Relaxed surfaces of Ru3GeTe2 (P63/mmc)

Miller indices refer to the conventional cell with roughly a = 4.2 Å, c = 16.2 Å. A slab's termination, or an adsorbate's site, needn't be the most stable one. Unless it was free, the lattice is the bulk crystal's, which may come from another functional.

A (0001) slab (4 Ge, 12 Ru and 8 Te atoms), relaxed in RPBE with the first 8 atoms held:
24
Lattice="4.1604 0 0 0 7.1478 0 0 0 28.3916" pbc="T T F"
Ru 0 0.011 11.303
Ru 2.08 3.585 11.303
Te 2.08 1.196 12.654
Te 0 4.77 12.654
Te 0 2.378 15.737
Te 2.08 5.952 15.737
Ru 2.08 3.563 17.088
Ru 0 7.137 17.088
Te 2.08 1.2 7.202
Te 0 4.774 7.202
Ru 0 0.016 8.533
Ru 2.08 3.59 8.533
Ru 2.08 1.201 9.843
Ru 0 4.775 9.843
Ge 0 2.387 10.197
Ge 2.08 5.961 10.197
Ge 2.08 1.187 18.194
Ge 0 4.761 18.194
Ru 0 2.373 18.549
Ru 2.08 5.947 18.549
Ru 2.08 3.558 19.858
Ru 0 7.132 19.858
Te 0 2.374 21.19
Te 2.08 5.947 21.19

A (0001) slab (4 Ge, 12 Ru and 8 Te atoms), relaxed in RPBE with the first 12 atoms held:
24
Lattice="4.1604 0 0 0 7.1478 0 0 0 28.3916" pbc="T T F"
Te 2.08 1.2 5.952
Te 0 4.774 5.952
Ru 0 0.016 7.283
Ru 2.08 3.59 7.283
Ru 2.08 1.201 8.593
Ru 0 4.775 8.593
Ge 0 2.387 8.947
Ge 2.08 5.961 8.947
Ru 0 0.011 10.053
Ru 2.08 3.585 10.053
Te 2.08 1.196 11.404
Te 0 4.77 11.404
Te 0 2.456 15.777
Te 2.08 6.029 15.777
Ru 0 0.067 17.192
Ru 2.08 3.641 17.192
Ge 2.08 1.264 18.249
Ge 0 4.837 18.249
Ru 0 2.45 18.635
Ru 2.08 6.024 18.635
Ru 0 0.062 19.945
Ru 2.08 3.635 19.945
Te 0 2.451 21.27
Te 2.08 6.025 21.27

A (0001) slab with H added as an adsorbate (8 Ge, 1 H, 24 Ru and 16 Te atoms), relaxed in RPBE with the first 24 atoms held:
49
Lattice="4.1604 7.1478 0 -4.1604 7.1478 0 0 0 28.3916" pbc="T T F"
Te 0 4.774 5.952
Te -2.08 8.348 5.952
Te 2.08 8.348 5.952
Te 0 11.922 5.952
Ru 0 0.016 7.283
Ru -2.08 3.59 7.283
Ru 2.08 3.59 7.283
Ru 0 7.164 7.283
Ru 0 4.775 8.593
Ru -2.08 8.349 8.593
Ru 2.08 8.349 8.593
Ru 0 11.922 8.593
Ge 0 2.387 8.947
Ge -2.08 5.961 8.947
Ge 2.08 5.961 8.947
Ge 0 9.535 8.947
Ru 0 0.011 10.053
Ru -2.08 3.585 10.053
Ru 2.08 3.585 10.053
Ru 0 7.159 10.053
Te 0 4.77 11.404
Te -2.08 8.343 11.404
Te 2.08 8.343 11.404
Te 0 11.917 11.404
Te -0.065 2.5 15.833
Te -2.143 6.055 15.827
Te 2.011 6.063 15.787
Te -0.018 9.659 15.807
Ru 2.054 3.677 17.195
Ru 4.066 7.232 17.195
Ru -0.055 7.27 17.196
Ru -2.114 3.694 17.279
Ge -2.096 8.472 18.179
Ge 2.032 8.451 18.344
Ge -0.065 12.033 18.338
Ge -0.093 4.862 18.361
Ru -0.016 2.452 18.639
Ru 1.974 6.045 18.622
Ru -2.164 6.114 18.647
Ru -0.028 9.653 18.665
Ru 2.045 3.617 19.941
Ru 4.012 7.2 19.934
Ru -0.107 7.287 19.943
Ru -1.947 3.77 20.122
H -0.68 4.519 20.759
Te 0.028 2.331 21.329
Te 1.941 6.016 21.268
Te -2.245 6.2 21.328
Te 0.04 9.685 21.281

A (0001) slab with H added as an adsorbate (8 Ge, 1 H, 24 Ru and 16 Te atoms), relaxed in RPBE with the first 24 atoms held:
49
Lattice="4.1604 7.1478 0 -4.1604 7.1478 0 0 0 28.3916" pbc="T T F"
Te 0 4.774 5.952
Te -2.08 8.348 5.952
Te 2.08 8.348 5.952
Te 0 11.922 5.952
Ru 0 0.016 7.283
Ru -2.08 3.59 7.283
Ru 2.08 3.59 7.283
Ru 0 7.164 7.283
Ru 0 4.775 8.593
Ru -2.08 8.349 8.593
Ru 2.08 8.349 8.593
Ru 0 11.922 8.593
Ge 0 2.387 8.947
Ge -2.08 5.961 8.947
Ge 2.08 5.961 8.947
Ge 0 9.535 8.947
Ru 0 0.011 10.053
Ru -2.08 3.585 10.053
Ru 2.08 3.585 10.053
Ru 0 7.159 10.053
Te 0 4.77 11.404
Te -2.08 8.343 11.404
Te 2.08 8.343 11.404
Te 0 11.917 11.404
Te 0.008 2.47 16.049
Te 2.08 6.034 16.043
Te -0.008 9.618 16.049
Te -2.08 6.042 16.058
Ru -0.012 0.082 17.458
Ru -2.08 3.643 17.455
Ru 2.08 3.655 17.463
Ru 0.012 7.23 17.458
Ge 2.08 8.421 18.427
Ge 0.01 4.843 18.489
Ge -2.08 8.442 18.503
Ge -0.01 11.991 18.489
Ru -0.009 2.46 18.945
Ru -2.08 6.042 18.875
Ru 2.08 6.044 18.947
Ru 0.009 9.608 18.945
Ru 0.022 0.053 20.201
Ru -2.08 3.677 20.195
Ru -0.022 7.201 20.201
Ru 2.08 3.622 20.673
Te -0.094 2.405 21.564
Te -2.08 6.033 21.55
Te 2.08 6.111 21.561
Te 0.094 9.553 21.564
H 2.08 3.613 22.27

A (0001) slab (8 Ge, 24 Ru and 16 Te atoms), relaxed in RPBE with the first 24 atoms held:
48
Lattice="4.1604 7.1478 0 -4.1604 7.1478 0 0 0 28.3916" pbc="T T F"
Te 0 4.774 5.952
Te -2.08 8.348 5.952
Te 2.08 8.348 5.952
Te 0 11.922 5.952
Ru 0 0.016 7.283
Ru -2.08 3.59 7.283
Ru 2.08 3.59 7.283
Ru 0 7.164 7.283
Ru 0 4.775 8.593
Ru -2.08 8.349 8.593
Ru 2.08 8.349 8.593
Ru 0 11.922 8.593
Ge 0 2.387 8.947
Ge -2.08 5.961 8.947
Ge 2.08 5.961 8.947
Ge 0 9.535 8.947
Ru 0 0.011 10.053
Ru -2.08 3.585 10.053
Ru 2.08 3.585 10.053
Ru 0 7.159 10.053
Te 0 4.77 11.404
Te -2.08 8.343 11.404
Te 2.08 8.343 11.404
Te 0 11.917 11.404
Te 0 2.481 16.118
Te -2.08 6.055 16.116
Te 2.08 6.054 16.117
Te 0 9.629 16.118
Ru -0.001 0.093 17.532
Ru -2.08 3.666 17.532
Ru 2.08 3.666 17.532
Ru 0.001 7.241 17.532
Ge 0.001 4.866 18.584
Ge -2.08 8.441 18.583
Ge 2.08 8.44 18.577
Ge -0.001 12.014 18.584
Ru 0 2.479 18.98
Ru -2.08 6.054 18.982
Ru 2.08 6.054 18.981
Ru 0 9.627 18.98
Ru -0.001 0.085 20.29
Ru -2.08 3.657 20.29
Ru 2.08 3.657 20.291
Ru 0.001 7.233 20.29
Te 0 2.471 21.618
Te -2.08 6.045 21.615
Te 2.08 6.044 21.618
Te 0 9.619 21.618

A (0001) slab with O2H added as an adsorbate (8 Ge, 1 H, 2 O, 24 Ru and 16 Te atoms), relaxed in RPBE with the first 24 atoms held:
51
Lattice="4.1604 7.1478 0 -4.1604 7.1478 0 0 0 28.3916" pbc="T T F"
Te 0 4.774 5.952
Te -2.08 8.348 5.952
Te 2.08 8.348 5.952
Te 0 11.922 5.952
Ru 0 0.016 7.283
Ru -2.08 3.59 7.283
Ru 2.08 3.59 7.283
Ru 0 7.164 7.283
Ru 0 4.775 8.593
Ru -2.08 8.349 8.593
Ru 2.08 8.349 8.593
Ru 0 11.922 8.593
Ge 0 2.387 8.947
Ge -2.08 5.961 8.947
Ge 2.08 5.961 8.947
Ge 0 9.535 8.947
Ru 0 0.011 10.053
Ru -2.08 3.585 10.053
Ru 2.08 3.585 10.053
Ru 0 7.159 10.053
Te 0 4.77 11.404
Te -2.08 8.343 11.404
Te 2.08 8.343 11.404
Te 0 11.917 11.404
Te -0.097 2.582 17.042
Te -2.172 6.147 17.044
Te 1.991 6.153 17.045
Te -0.083 9.732 17.045
Ru -0.082 0.196 18.473
Ru -2.167 3.766 18.474
Ru 1.989 3.756 18.473
Ru -0.1 7.343 18.472
Ge -0.093 4.963 19.491
Ge -2.169 8.539 19.482
Ge 1.99 8.541 19.489
Ge -0.09 12.112 19.492
Ru -0.088 2.576 19.947
Ru -2.17 6.157 19.948
Ru 1.987 6.155 19.897
Ru -0.09 9.724 19.944
Ru -2.17 3.757 21.227
Ru 1.991 3.803 21.261
Ru -0.046 7.306 21.257
Ru 4.025 7.304 21.255
Te -0.083 2.562 22.552
Te -2.176 6.149 22.555
Te 2 6.124 22.588
Te -0.097 9.719 22.554
O 2.114 5.84 24.798
O 2.258 7.112 25.485
H 1.355 7.236 25.841
